Relaxed structures: C2221 BaNb2O6(010) on Pnnm FeP2(010)

1 cell of BaNb2O6(010) on 6 of FeP2(010), with [100] along [001]; the film is strained by +5.0% and −4.4% in the plane and +0.6% along its normal. The learned potential PET-MAD placed the film on the substrate, for up to three pairs of terminations. DFT then relaxed up to 6 Å on each side of the interface, with the rest of the substrate held and the rest of the film rigid, and the same atoms of each slab alone.

The interface (12 Ba, 48 Fe, 24 Nb, 72 O and 96 P atoms), relaxed in r2SCAN+rVV10:
252
Lattice="8.1323 0 0 0 9.8365 0 0 0 53.76" pbc="T T F"
P 0.001 4.105 6.54
P 2.712 4.105 6.54
P 5.423 4.105 6.54
P 0.001 9.023 6.54
P 2.712 9.023 6.54
P 5.423 9.023 6.54
Fe 1.354 2.541 7.375
Fe 4.065 2.541 7.375
Fe 6.776 2.541 7.375
Fe 1.354 7.459 7.375
Fe 4.065 7.459 7.375
Fe 6.776 7.459 7.375
P 0.001 0.899 7.987
P 2.711 0.899 7.987
P 5.422 0.899 7.987
P 0.001 5.817 7.987
P 2.711 5.817 7.987
P 5.422 5.817 7.987
P 1.355 3.309 9.358
P 4.066 3.309 9.358
P 6.777 3.309 9.358
P 1.355 8.227 9.358
P 4.066 8.227 9.358
P 6.777 8.227 9.358
Fe 0.001 0.005 10.073
Fe 2.712 0.005 10.073
Fe 5.422 0.005 10.073
Fe 0.001 4.923 10.073
Fe 2.712 4.923 10.073
Fe 5.422 4.923 10.073
P 1.356 1.607 10.802
P 4.067 1.607 10.802
P 6.778 1.607 10.802
P 1.356 6.525 10.802
P 4.067 6.525 10.802
P 6.778 6.525 10.802
P 0 4.078 12.129
P 2.711 4.078 12.129
P 5.422 4.078 12.129
P 0 8.996 12.129
P 2.711 8.996 12.129
P 5.422 8.996 12.129
Fe 1.355 2.459 12.863
Fe 4.066 2.459 12.863
Fe 6.777 2.459 12.863
Fe 1.355 7.377 12.863
Fe 4.066 7.377 12.863
Fe 6.777 7.377 12.863
P 0 0.84 13.598
P 2.711 0.84 13.598
P 5.422 0.84 13.598
P 0 5.758 13.598
P 2.711 5.758 13.598
P 5.422 5.758 13.598
P 1.355 3.299 14.939
P 4.066 3.299 14.939
P 6.777 3.299 14.939
P 1.355 8.217 14.939
P 4.066 8.217 14.939
P 6.777 8.217 14.939
Fe 0 0 15.674
Fe 2.711 0 15.674
Fe 5.422 0 15.674
Fe 0 4.918 15.674
Fe 2.711 4.918 15.674
Fe 5.422 4.918 15.674
P 1.355 1.619 16.408
P 4.066 1.619 16.408
P 6.777 1.619 16.408
P 1.355 6.537 16.408
P 4.066 6.537 16.408
P 6.777 6.537 16.408
P 0 4.078 17.75
P 2.711 4.078 17.75
P 5.422 4.078 17.75
P 0 8.996 17.75
P 2.711 8.996 17.75
P 5.422 8.996 17.75
Fe 1.355 2.459 18.484
Fe 4.066 2.459 18.484
Fe 6.777 2.459 18.484
Fe 1.355 7.377 18.484
Fe 4.066 7.377 18.484
Fe 6.777 7.377 18.484
P 0 0.84 19.219
P 2.711 0.84 19.219
P 5.422 0.84 19.219
P 0 5.758 19.219
P 2.711 5.758 19.219
P 5.422 5.758 19.219
P 1.355 3.299 20.56
P 4.066 3.299 20.56
P 6.777 3.299 20.56
P 1.355 8.217 20.56
P 4.066 8.217 20.56
P 6.777 8.217 20.56
Fe 0 0 21.295
Fe 2.711 0 21.295
Fe 5.422 0 21.295
Fe 0 4.918 21.295
Fe 2.711 4.918 21.295
Fe 5.422 4.918 21.295
P 1.355 1.619 22.029
P 4.066 1.619 22.029
P 6.777 1.619 22.029
P 1.355 6.537 22.029
P 4.066 6.537 22.029
P 6.777 6.537 22.029
P 5.422 8.973 23.341
P 0.001 4.062 23.352
P 2.721 4.067 23.376
P 5.421 4.066 23.37
P 0.008 8.975 23.362
P 2.708 8.983 23.37
Fe 4.071 2.449 24.134
Fe 1.362 2.457 24.107
Fe 6.78 2.461 24.096
Fe 1.363 7.358 24.141
Fe 4.062 7.364 24.105
Fe 6.779 7.37 24.085
P 2.721 0.85 24.827
P 5.429 0.831 24.79
P 8.13 0.842 24.803
P 2.717 5.757 24.845
P 5.43 5.76 24.823
P 8.131 5.752 24.81
P 6.777 8.21 26.144
P 4.056 8.258 26.141
P 6.772 3.31 26.181
P 1.367 3.356 26.157
P 4.09 3.324 26.276
P 1.377 8.245 26.292
Fe 5.421 0.006 26.75
Fe 8.091 0.047 26.791
Fe 2.765 0.085 26.841
Fe 5.459 4.988 26.841
Fe 8.128 4.952 26.793
Fe 2.716 4.978 26.872
P 1.333 1.569 27.429
P 4.104 6.539 27.479
P 6.682 1.549 27.643
P 6.87 6.575 27.647
P 1.281 6.503 27.805
P 4.222 1.548 27.862
O 1.214 1.931 28.966
O 4.209 7.137 28.964
O 4.953 4.383 29.795
O 0.272 4.404 29.944
Ba 2.656 9.267 30.035
O 6.743 2.247 30.519
Ba 6.704 9.272 30.542
Nb 0.376 2.631 30.62
Nb 4.502 2.693 30.594
Nb 0.847 6.083 30.609
Nb 4.926 6.116 30.62
O 6.693 6.484 30.564
O 2.74 2.936 30.794
O 2.628 5.87 30.782
O 0.826 0.792 31.391
O 4.49 0.798 31.369
O 0.806 7.956 31.373
O 4.494 7.962 31.404
O 0.444 3.046 32.546
O 4.914 3.052 32.499
O 0.46 5.702 32.524
O 4.872 5.705 32.535
O 6.754 0.836 33.101
O 6.703 7.907 33.113
Nb 0.413 1.156 33.274
Nb 4.482 1.258 33.311
Nb 0.846 7.5 33.329
Nb 4.907 7.6 33.281
O 2.704 1.591 33.518
Ba 2.667 4.375 33.504
O 2.629 7.181 33.528
Ba 6.734 4.381 34.123
O 0.92 9.3 34.092
O 4.412 9.298 34.086
O 0.21 1.913 35.042
O 5.172 1.913 35.042
O 0.155 6.837 35.042
O 5.107 6.839 35.042
O 0.925 4.361 35.971
O 4.402 4.391 35.973
Ba 6.727 9.293 35.959
O 2.685 2.236 36.534
O 2.643 6.517 36.538
Ba 2.66 9.294 36.582
Nb 4.458 2.602 36.73
Nb 0.869 6.149 36.731
Nb 0.411 2.672 36.814
Nb 4.914 6.081 36.816
O 6.765 3.011 36.998
O 6.694 5.747 36.995
O 4.926 0.807 37.517
O 0.4 7.945 37.516
O 0.39 0.806 37.564
O 4.932 7.947 37.566
O 0.864 3.022 38.719
O 4.46 3.024 38.673
O 0.864 5.725 38.673
O 4.465 5.727 38.72
O 2.696 0.824 39.24
O 2.627 7.923 39.242
Nb 4.474 1.162 39.42
Nb 0.847 7.588 39.42
Nb 0.389 1.23 39.502
Nb 4.934 7.524 39.504
O 6.749 1.602 39.702
Ba 6.728 4.377 39.653
O 6.707 7.154 39.7
Ba 2.663 4.38 40.275
O 0.334 9.28 40.259
O 4.993 9.31 40.263
O 1.106 1.913 41.198
O 4.276 1.913 41.198
O 1.041 6.839 41.198
O 4.221 6.837 41.198
O 0.341 4.356 42.117
O 4.99 4.393 42.115
Ba 2.658 9.294 42.118
Ba 6.726 9.291 42.539
O 6.697 2.198 42.678
O 6.758 6.544 42.682
Nb 0.363 2.478 42.928
Nb 4.52 2.759 42.941
Nb 0.805 5.993 42.943
Nb 4.957 6.271 42.932
O 2.722 2.986 43.142
O 2.605 5.772 43.139
O 4.461 0.725 43.672
O 0.852 8.02 43.677
O 0.72 0.812 43.769
O 4.608 7.934 43.779
O 0.395 3.11 44.766
O 4.925 5.631 44.767
O 4.924 2.968 44.861
O 0.405 5.77 44.861
Nb 4.529 1.04 45.504
Nb 0.791 7.701 45.509
Ba 2.661 4.371 45.623
O 6.588 1.248 45.895
Nb 0.337 1.41 45.917
Nb 4.982 7.332 45.924
O 6.867 7.483 45.909
O 2.872 1.607 45.98
O 2.451 7.138 45.983
Ba 6.73 4.373 46.234
O 4.559 9.179 46.362
O 0.766 9.399 46.36
O 0.489 2.541 47.282
O 4.821 6.201 47.286

The strained slab of C2221 BaNb2O6(010) alone (12 Ba, 24 Nb and 72 O atoms), relaxed in r2SCAN+rVV10:
108
Lattice="8.1323 0 0 0 9.8365 0 0 0 32" pbc="T T F"
O 0.789 1.376 6.746
O 4.48 7.344 6.977
O 0.424 4.249 7.796
O 4.901 4.418 7.869
Ba 2.687 9.356 8.01
O 6.576 2.106 8.127
Nb 0.365 2.348 8.144
O 2.968 2.409 8.199
Nb 4.917 6.294 8.342
O 6.815 6.47 8.311
O 2.529 5.914 8.586
Ba 6.693 9.212 8.608
Nb 4.692 2.728 8.667
Nb 0.723 5.877 8.759
O 0.771 0.736 9.299
O 0.791 7.849 9.279
O 4.586 0.76 9.441
O 4.476 7.992 9.452
O 0.474 3.021 10.377
O 4.777 3.105 10.502
O 4.865 5.716 10.509
O 0.465 5.612 10.58
O 6.747 0.929 11.072
O 6.785 7.905 11.057
Nb 0.412 1.316 11.172
Nb 4.477 1.15 11.33
Nb 4.398 7.391 11.281
Nb 0.448 7.651 11.256
O 2.692 1.563 11.475
O 2.602 7.113 11.527
Ba 2.602 4.32 11.649
O 0.945 9.325 11.961
Ba 6.661 4.398 12.089
O 4.431 9.265 12.103
O 0.228 1.929 13.014
O 5.19 1.929 13.013
O 0.173 6.853 13.013
O 5.125 6.855 13.013
O 0.944 4.377 13.941
O 4.42 4.407 13.944
Ba 6.745 9.308 13.93
O 2.703 2.251 14.505
O 2.661 6.533 14.509
Ba 2.678 9.31 14.553
Nb 4.476 2.618 14.701
Nb 0.887 6.165 14.703
Nb 0.428 2.688 14.785
Nb 4.932 6.097 14.787
O 6.783 3.027 14.969
O 6.712 5.763 14.966
O 0.408 0.822 15.535
O 4.944 0.823 15.488
O 0.418 7.96 15.486
O 4.95 7.963 15.537
O 4.478 3.04 16.645
O 0.881 5.741 16.644
O 0.882 3.038 16.69
O 4.483 5.743 16.692
O 2.714 0.84 17.211
O 2.645 7.939 17.213
Nb 4.492 1.178 17.391
Nb 0.865 7.604 17.391
Nb 0.407 1.246 17.474
Nb 4.952 7.54 17.475
Ba 6.746 4.392 17.624
O 6.767 1.618 17.673
O 6.724 7.17 17.672
Ba 2.681 4.396 18.246
O 0.352 9.296 18.23
O 5.011 9.326 18.234
O 1.124 1.929 19.169
O 4.294 1.929 19.169
O 1.059 6.855 19.169
O 4.239 6.853 19.169
O 0.359 4.372 20.088
O 5.008 4.408 20.086
Ba 2.675 9.31 20.089
Ba 6.744 9.307 20.51
O 6.715 2.213 20.649
O 6.776 6.559 20.653
Nb 0.381 2.494 20.899
Nb 4.538 2.775 20.912
Nb 0.823 6.009 20.914
Nb 4.975 6.287 20.903
O 2.74 3.002 21.113
O 2.623 5.788 21.11
O 4.479 0.741 21.643
O 0.87 8.036 21.648
O 0.738 0.828 21.74
O 4.626 7.949 21.75
O 0.413 3.126 22.736
O 4.943 5.647 22.738
O 4.942 2.984 22.832
O 0.423 5.786 22.832
Nb 4.546 1.056 23.475
Nb 0.809 7.717 23.48
Ba 2.679 4.386 23.594
O 6.606 1.264 23.866
Nb 0.355 1.425 23.888
Nb 5 7.348 23.895
O 6.885 7.499 23.88
O 2.89 1.623 23.951
O 2.469 7.153 23.953
Ba 6.748 4.389 24.205
O 4.577 9.195 24.333
O 0.784 9.415 24.331
O 0.507 2.557 25.253
O 4.839 6.217 25.257
